Relaxed surfaces of Ni12P5 (I4/m)

Miller indices refer to the conventional cell with roughly a = 8.6 Å, c = 5.1 Å. A slab's termination, or an adsorbate's site, needn't be the most stable one. Unless it was free, the lattice is the bulk crystal's, which may come from another functional.

A (101) slab (36 Ni and 15 P atoms), relaxed in r2SCAN with the first 17 atoms held:
51
Lattice="6.5402 0 0 0.9642 6.4688 0 0 0 26.231" pbc="T T F"
Ni 1.092 2.984 11.321
Ni 3.626 3.81 11.319
P 5.321 2.389 11.529
Ni 3.113 1.363 11.598
Ni 5.356 0.299 12.208
P 4.112 5.742 12.278
Ni 5.807 4.322 12.487
Ni 1.801 5.147 12.486
P 2.183 2.857 13.224
Ni 6.661 2.148 13.499
Ni 2.142 0.527 13.777
Ni 4.166 2.071 13.805
P 0 0 14.068
Ni 3.338 4.398 14.33
Ni 5.362 5.942 14.359
Ni 0.843 4.321 14.637
P 5.322 3.611 14.912
Ni 2.857 4.648 7.062
P 0.639 4.084 7.235
Ni 5.089 3.14 7.391
Ni 5.469 5.486 7.382
P 5.103 1.028 7.871
Ni 0.646 2.027 7.93
Ni 2.625 0.344 8.145
Ni 1.146 5.989 8.275
P 4.037 4.56 8.813
Ni 1.961 3.815 9.203
Ni 3.974 2.174 9.385
P 1.873 1.643 9.701
Ni 5.915 3.742 9.749
Ni 6.264 1.153 10.032
Ni 5.224 6.094 10.013
Ni 2.753 5.968 10.33
P 7.223 5.305 10.58
Ni 1.657 2.159 15.649
Ni 5.767 1.292 15.682
P 3.352 0.71 15.845
Ni 2.157 6.145 15.892
Ni 4.425 5.135 16.538
Ni 3.896 2.676 16.572
P 2.179 4.11 16.669
Ni 6.387 3.571 16.772
P 0.199 1.122 17.697
Ni 4.672 0.455 17.868
Ni 2.244 0.394 18.024
Ni 1.094 5.37 18.078
Ni 1.511 2.744 18.326
P 5.56 4.799 18.483
Ni 3.452 4.235 18.574
Ni 5.441 2.641 18.759
P 3.421 2.02 18.999

A (110) slab (24 Ni and 10 P atoms), relaxed in r2SCAN with the first 12 atoms held:
34
Lattice="5.0225 0 0 2.5113 6.0389 0 0 0 25.1613" pbc="T T F"
P 5.023 3.674 10.881
Ni 2.511 3.468 11.4
Ni 3.759 5.651 11.362
Ni 6.286 5.651 11.362
P 2.511 1.32 11.926
Ni 5.023 1.839 12.132
Ni 5.023 4.2 13.029
P 2.511 4.719 13.235
Ni 1.264 0.388 13.799
Ni 3.759 0.388 13.799
Ni 2.511 2.571 13.761
P 5.023 2.365 14.28
Ni 2.511 4.116 7.153
P 5.023 4.641 7.265
Ni 1.255 0.326 7.775
Ni 3.767 0.326 7.775
Ni 5.023 2.556 7.792
P 2.511 2.15 8.025
Ni 3.758 4.234 9.223
Ni 6.287 4.234 9.223
P 5.023 0.016 9.54
Ni 1.267 1.799 9.917
Ni 3.755 1.799 9.917
Ni 3.755 4.24 15.244
Ni 6.29 4.24 15.244
P 5.023 6.023 15.621
Ni 1.265 1.805 15.939
Ni 3.758 1.805 15.939
P 2.511 3.889 17.136
Ni 5.023 3.482 17.37
Ni 3.767 5.713 17.387
Ni 6.278 5.713 17.387
P 5.023 1.398 17.896
Ni 2.511 1.923 18.009

A (211) slab (48 Ni and 20 P atoms), relaxed in r2SCAN with the first 27 atoms held:
68
Lattice="6.5402 0 0 -2.8927 9.2118 0 0 0 25.6662" pbc="T T F"
Ni 3.338 1.748 10.587
Ni 4.392 4.064 10.676
Ni 0.843 2.009 10.764
Ni -1.801 7.648 10.889
Ni 1.178 5.616 10.997
P 5.322 2.026 11.525
P 2.428 7.64 11.52
P -0.964 5.71 11.592
P 2.183 0.182 11.658
P 2.184 3.779 11.663
Ni 3.434 5.803 12.186
Ni -0.127 3.772 12.294
Ni 0.121 0.198 12.419
Ni 0.22 7.356 12.507
Ni 4.166 0.46 12.596
Ni 3.878 3.491 13.07
Ni 1.698 2.219 13.153
Ni 1.41 5.25 13.627
Ni 2.463 7.566 13.716
Ni -1.085 5.511 13.804
Ni 5.703 1.938 13.929
Ni -0.751 9.118 14.037
P 0 0 14.632
P 3.392 1.93 14.56
P 3.393 5.528 14.565
P 0.254 3.684 14.698
P 0.255 7.281 14.704
Ni 2.514 4.762 7.387
Ni 4.57 5.971 7.354
Ni 2.402 7.46 7.705
Ni 6.314 0.496 7.81
Ni -0.035 7.693 7.91
Ni 0.01 4.169 7.984
Ni 3.159 2.155 8.115
P 4.194 0.191 8.368
P 0.967 2.258 8.39
P 4.328 4.095 8.385
P -2.149 7.788 8.464
P 1.153 5.925 8.554
Ni 5.386 2.334 9.15
Ni 1.789 0.341 9.189
Ni 2.087 3.811 9.539
Ni -0.811 5.933 9.476
Ni 3.194 6.137 9.629
Ni 5.695 0.123 10.17
Ni 0.677 8.181 10.26
Ni 4.369 0.041 15.253
Ni -1.973 7.246 15.408
Ni 1.159 1.642 15.52
Ni 4.761 3.677 15.51
Ni 2.299 3.85 15.487
Ni -0.076 5.571 16.035
Ni 2.027 6.786 15.966
Ni 3.52 1.829 16.778
Ni -0.605 8.978 16.762
Ni 3.535 8.969 16.8
Ni 3.741 5.356 17.008
Ni 0.234 3.395 17.056
P 1.514 9.017 17.629
P 1.279 1.563 17.723
P -1.695 7.18 17.731
P 4.629 3.453 17.803
P 1.435 5.419 17.846
Ni 2.424 3.502 18.052
Ni 0.398 7.265 18.081
Ni 5.623 1.545 18.156
Ni 2.785 7.206 18.306
Ni -0.78 5.189 18.38

A (112) slab (60 Ni and 25 P atoms), relaxed in r2SCAN with the first 29 atoms held:
85
Lattice="6.5402 0 0 0 12.0778 0 0 0 25.1134" pbc="T T F"
Ni 2.142 0.388 10.707
P 5.322 3.674 10.66
Ni 2.148 6.427 10.692
P 0 0 11.167
Ni 4.392 5.651 11.642
Ni 4.398 11.69 11.628
P 1.219 8.404 11.674
Ni 1.698 2.571 11.873
P 2.184 4.719 12.075
Ni 5.703 1.801 12.17
Ni 5.697 7.84 12.185
Ni 2.374 10.239 12.154
Ni 6.413 4.238 12.483
Ni 3.202 7.878 12.499
Ni 6.419 10.277 12.468
P 3.392 1.32 12.578
Ni 3.878 3.468 12.78
Ni 1.184 0.388 13.011
Ni 1.178 6.427 13.026
P 4.357 9.713 12.979
P 5.576 6.039 13.486
Ni 3.434 5.651 13.946
P 0.254 2.365 13.993
Ni 3.428 11.69 13.961
Ni 0.734 8.61 14.192
P 1.22 10.758 14.394
Ni 4.733 1.801 14.504
Ni 1.41 4.2 14.473
Ni 4.739 7.84 14.489
Ni 6.052 5.828 7.14
P 3.169 8.5 7.216
Ni 1.109 1.933 7.524
P 4.14 4.737 7.537
Ni 1.13 7.87 7.612
Ni 0.215 11.741 7.587
Ni 3.682 2.607 7.683
P 5.48 1.389 7.828
Ni 1.857 4.284 7.827
Ni 4.395 10.264 7.816
Ni 1.992 10.178 7.912
Ni 5.085 7.918 8.037
Ni 2.918 0.369 8.248
Ni 5.887 3.55 8.223
P 6.44 9.64 8.172
Ni 3.112 6.482 8.357
P 0.958 6.014 8.754
P 2.156 2.374 9.283
Ni 5.345 5.68 9.389
Ni 5.217 11.956 9.394
P 3.208 10.836 9.686
Ni 3.355 4.231 9.838
Ni 2.694 8.662 9.833
Ni 0.103 1.856 9.908
Ni 0.179 7.839 9.868
Ni 0.806 10.34 10.105
Ni 0.864 4.25 10.156
P 4.405 7.402 10.3
Ni 4.036 1.912 10.36
Ni 4.942 9.569 10.38
Ni 2.278 1.875 14.685
Ni 5.439 4.219 14.759
Ni 5.429 10.326 14.762
P 2.412 7.315 14.924
Ni 2.896 9.493 15.055
Ni 0.277 0.428 15.283
Ni 0.222 6.338 15.274
P 3.406 3.682 15.377
P 4.652 0.055 15.913
Ni 2.509 11.709 16.34
Ni 2.41 5.707 16.424
P 5.759 8.437 16.408
Ni 6.206 2.547 16.46
Ni 0.544 10.22 16.581
Ni 3.753 1.827 16.787
P 0.136 4.696 16.755
Ni 1.284 7.925 16.81
Ni 3.711 7.853 16.874
Ni 1.898 3.425 16.992
Ni 4.523 10.239 17.005
P 1.433 1.337 17.146
Ni 4.459 4.316 17.142
Ni 5.661 6.465 17.445
P 2.48 9.667 17.418
Ni 6.094 0.209 17.518
P 3.644 6.068 18.191

A (001) slab (60 Ni and 25 P atoms), relaxed in r2SCAN with the first 26 atoms held:
85
Lattice="8.5403 0 0 0 8.5403 0 0 0 26.5363" pbc="T T F"
P 0 0 12.013
Ni 3.118 0.518 12.013
P 5.009 1.665 12.013
Ni 8.022 3.118 12.013
P 1.665 3.531 12.013
P 6.876 5.009 12.013
Ni 0.518 5.422 12.013
P 3.531 6.876 12.013
Ni 5.422 8.022 12.013
Ni 6.993 0.999 13.26
Ni 0.999 1.548 13.26
Ni 3.271 2.722 13.276
Ni 5.818 3.271 13.276
Ni 2.722 5.27 13.276
Ni 5.27 5.818 13.276
Ni 7.541 6.993 13.26
Ni 1.548 7.541 13.26
P 2.606 0.739 14.524
Ni 4.788 1.152 14.524
P 7.801 2.606 14.524
Ni 1.152 3.752 14.524
P 4.27 4.27 14.524
Ni 7.389 4.788 14.524
P 0.739 5.935 14.524
Ni 3.752 7.389 14.524
P 5.935 7.801 14.524
Ni 8.006 3.172 7.329
P 1.625 3.512 7.259
P 6.916 5.029 7.259
Ni 0.534 5.368 7.329
Ni 7.016 0.94 8.282
Ni 0.965 1.565 8.261
Ni 3.238 2.677 8.348
Ni 5.8 3.252 8.329
Ni 2.74 5.288 8.329
Ni 5.302 5.863 8.348
Ni 7.575 6.975 8.261
Ni 1.525 7.6 8.282
P 2.624 0.718 9.339
P 5.916 7.822 9.339
P 7.761 2.558 9.443
P 0.78 5.982 9.443
P 4.27 4.27 9.467
Ni 4.792 1.135 9.674
Ni 1.107 3.748 9.691
Ni 7.434 4.792 9.691
Ni 3.748 7.405 9.674
Ni 7.018 1.029 10.803
Ni 1.055 1.482 10.77
Ni 3.279 2.743 10.787
Ni 5.802 3.272 10.783
Ni 2.738 5.268 10.783
Ni 5.262 5.797 10.787
Ni 7.485 7.058 10.77
Ni 1.522 7.511 10.803
Ni 7.011 0.99 15.745
Ni 3.239 2.75 15.74
Ni 5.301 5.791 15.74
Ni 1.529 7.55 15.745
Ni 0.986 1.542 15.753
Ni 5.757 3.218 15.783
Ni 2.783 5.322 15.783
Ni 7.554 6.998 15.753
Ni 3.128 0.536 16.866
Ni 7.983 3.167 16.902
Ni 0.557 5.373 16.902
Ni 5.412 8.004 16.866
P 0 0 17.057
P 1.688 3.463 17.082
P 6.852 5.077 17.082
P 4.995 1.629 17.185
P 3.545 6.911 17.185
Ni 6.961 1.02 18.176
Ni 1.024 1.525 18.205
Ni 7.517 7.015 18.205
Ni 1.579 7.52 18.176
Ni 3.346 2.761 18.284
Ni 5.194 5.78 18.284
Ni 5.789 3.253 18.368
Ni 2.751 5.287 18.368
Ni 1.107 3.765 19.202
Ni 7.433 4.775 19.202
P 7.838 2.61 19.286
P 0.703 5.93 19.286
P 4.27 4.27 19.595

A (132) slab (72 Ni and 30 P atoms), relaxed in r2SCAN with the first 34 atoms held:
102
Lattice="6.5402 0 0 -2.6833 15.2282 0 0 0 23.8492" pbc="T T F"
Ni 1.698 1.609 10.718
Ni -1.41 8.262 10.668
P 3.392 0.188 10.921
Ni 5.362 5.614 10.876
Ni 1.085 8.423 10.94
Ni 0.744 13.219 10.864
Ni 5.703 0.818 10.952
P 5.322 3.222 11.008
P 0.964 6.202 11.005
P 3.147 9.181 11.002
Ni 0.843 3.981 11.07
Ni 3.106 6.79 11.134
Ni 2.765 11.586 11.059
P -1.464 12.216 11.089
Ni -1.499 14.413 11.146
Ni 3.338 4.142 11.342
Ni 0.231 10.794 11.292
Ni 4.166 2.06 12.507
Ni 4.591 10.636 12.557
Ni -0.22 7.017 12.703
Ni 1.715 14.64 12.715
P 0 0 12.844
Ni 0.121 2.221 12.779
P 2.183 2.979 12.841
P -0.255 9.214 12.76
Ni 2.056 9.844 12.791
P 1.674 12.249 12.847
Ni 1.801 5.384 12.898
P 4.112 6.014 12.928
Ni 3.736 13.007 12.909
Ni 2.142 0.588 12.973
Ni 4.077 8.211 12.985
Ni -0.734 4.593 13.131
Ni -0.309 13.168 13.181
P 5.592 3.4 7.23
P -1.269 12.65 7.242
P 3.415 0.429 7.321
Ni 3.491 2.771 7.299
Ni 3.319 5.637 7.27
P 1.281 6.315 7.306
Ni -1.278 10.447 7.316
Ni 1.035 13.374 7.267
Ni 3.645 14.139 7.317
Ni 1.182 4.035 7.42
Ni -0.754 5.563 7.407
Ni 1.124 8.542 7.393
P 3.232 9.466 7.366
Ni 3.17 11.657 7.499
Ni 5.399 1.222 7.572
Ni 4.974 8.066 7.705
Ni 1.532 1.43 7.881
Ni -0.616 14.402 8.68
Ni 4.428 4.226 9.034
P 4.447 6.418 9.04
Ni 2.861 7.929 8.998
P -0.21 9.393 8.985
Ni -0.159 11.833 8.999
P 0.192 0.203 9.113
Ni 0.196 7.028 9.13
P 1.923 12.463 9.091
Ni 1.893 14.719 9.142
Ni -0.114 2.662 9.21
P 2.185 3.194 9.155
Ni 1.832 10.213 9.174
Ni 2.139 5.387 9.357
Ni 4.048 12.955 9.37
Ni 3.919 1.936 9.705
Ni 4.425 10.397 9.683
Ni 3.585 4.265 14.145
Ni 0.396 11.033 14.167
Ni 5.365 0.815 14.492
Ni 0.773 8.475 14.479
Ni 1.078 3.54 14.639
P 5.319 3.008 14.694
P 0.772 5.999 14.736
Ni 2.928 6.711 14.708
Ni 2.989 11.217 14.675
Ni -1.915 14.403 14.719
Ni 3.076 1.976 14.816
P 2.898 8.967 14.758
P 0.374 15.012 14.809
Ni -1.56 9.597 14.851
P -1.509 12.037 14.864
Ni 1.96 13.501 14.851
Ni -1.103 7.029 15.169
Ni -0.568 4.772 15.968
Ni -0.153 13.364 16.144
Ni 2.105 4.98 16.277
Ni 1.718 0.639 16.443
Ni -0.218 2.166 16.429
Ni 1.652 9.773 16.351
P 4.09 5.772 16.529
Ni 1.176 7.291 16.532
Ni -0.441 10.984 16.533
P 1.589 11.964 16.483
Ni 3.697 12.888 16.457
P 3.541 15.115 16.543
Ni 4.186 0.565 16.579
P 1.912 2.801 16.619
Ni 4.014 3.431 16.55
Ni 3.786 8.056 16.583
P -0.45 8.78 16.607

A (321) slab (60 Ni and 25 P atoms), relaxed in r2SCAN with the first 29 atoms held:
85
Lattice="6.5402 0 0 1.719 13.0723 0 0 0 24.8175" pbc="T T F"
Ni 6.31 5.927 10.455
Ni 4.398 0.229 10.823
Ni 1.184 1.814 10.774
P 4.867 11.211 10.785
P 1.465 9.474 11.059
Ni 3.775 5.835 11.275
Ni 2.556 11.351 11.4
P 4.866 7.712 11.616
Ni 3.428 2.299 11.901
Ni 6.754 3.884 11.852
P 1.464 5.974 11.89
Ni 6.561 11.258 12.221
Ni 2.374 0.026 12.353
P 4.612 4.113 12.409
Ni 2.804 7.904 12.353
Ni 6.419 0.322 12.465
Ni 6.849 8.2 12.464
Ni 4.381 10.04 12.597
P 1.22 2.252 12.928
Ni 5.796 5.927 12.917
Ni 2.47 4.342 12.965
P 4.357 0.514 13.201
Ni 1.846 9.948 13.417
Ni 5.449 2.391 13.543
P 2.938 11.825 13.759
Ni 1.499 6.412 14.043
Ni 4.825 7.997 13.995
P 6.075 10.087 14.032
Ni 2.914 2.299 14.363
Ni 2.68 10.83 7.258
P 3.685 12.746 7.491
P 7.01 10.881 7.608
Ni 5.904 8.872 7.835
Ni 2.517 7.2 7.925
P 3.706 9.048 8.053
Ni 8.111 12.819 8.084
Ni 3.522 3.377 8.181
Ni 3.899 0.315 8.255
Ni 1.633 1.754 8.337
Ni 1.431 5.025 8.292
Ni 5.522 5.124 8.297
P 6.866 6.957 8.406
Ni 4.877 10.956 8.483
Ni 1.543 9.293 8.742
P 3.464 5.427 8.903
Ni 5.65 1.779 9.169
Ni 4.608 7.305 9.248
P 6.825 3.566 9.35
P 3.412 1.919 9.71
Ni 7.038 11.305 9.772
Ni 3.79 12.812 9.796
Ni 1.692 7.386 10.236
P 6.499 0.042 10.25
Ni 4.791 3.802 10.268
Ni 3.522 9.314 10.278
Ni 2.252 4.054 10.381
Ni 5.945 9.195 10.377
Ni 6.971 4.172 14.436
Ni 4.997 12.103 14.44
Ni 4.433 4.424 14.55
Ni 7.421 11.985 14.54
Ni 0.992 0.84 14.581
P 2.724 8.184 14.567
Ni 7.152 8.486 15.022
Ni 3.904 9.993 15.045
P 5.812 6.307 15.107
P 2.398 4.66 15.467
Ni 4.616 0.921 15.57
Ni 3.573 6.447 15.648
P 5.76 2.799 15.914
Ni 2.859 12.005 16.076
Ni 6.066 10.342 16.334
P 2.357 1.27 16.412
Ni 3.702 3.102 16.52
Ni 1.252 3.201 16.525
Ni 1.05 6.472 16.48
Ni 5.701 4.849 16.636
Ni 5.324 7.911 16.562
Ni 2.832 8.479 16.733
P 7.237 12.25 16.764
Ni 0.166 1.026 16.892
Ni 5.038 12.427 16.983
P 3.932 10.417 17.21
P 7.257 8.552 17.327
Ni 1.722 10.468 17.559
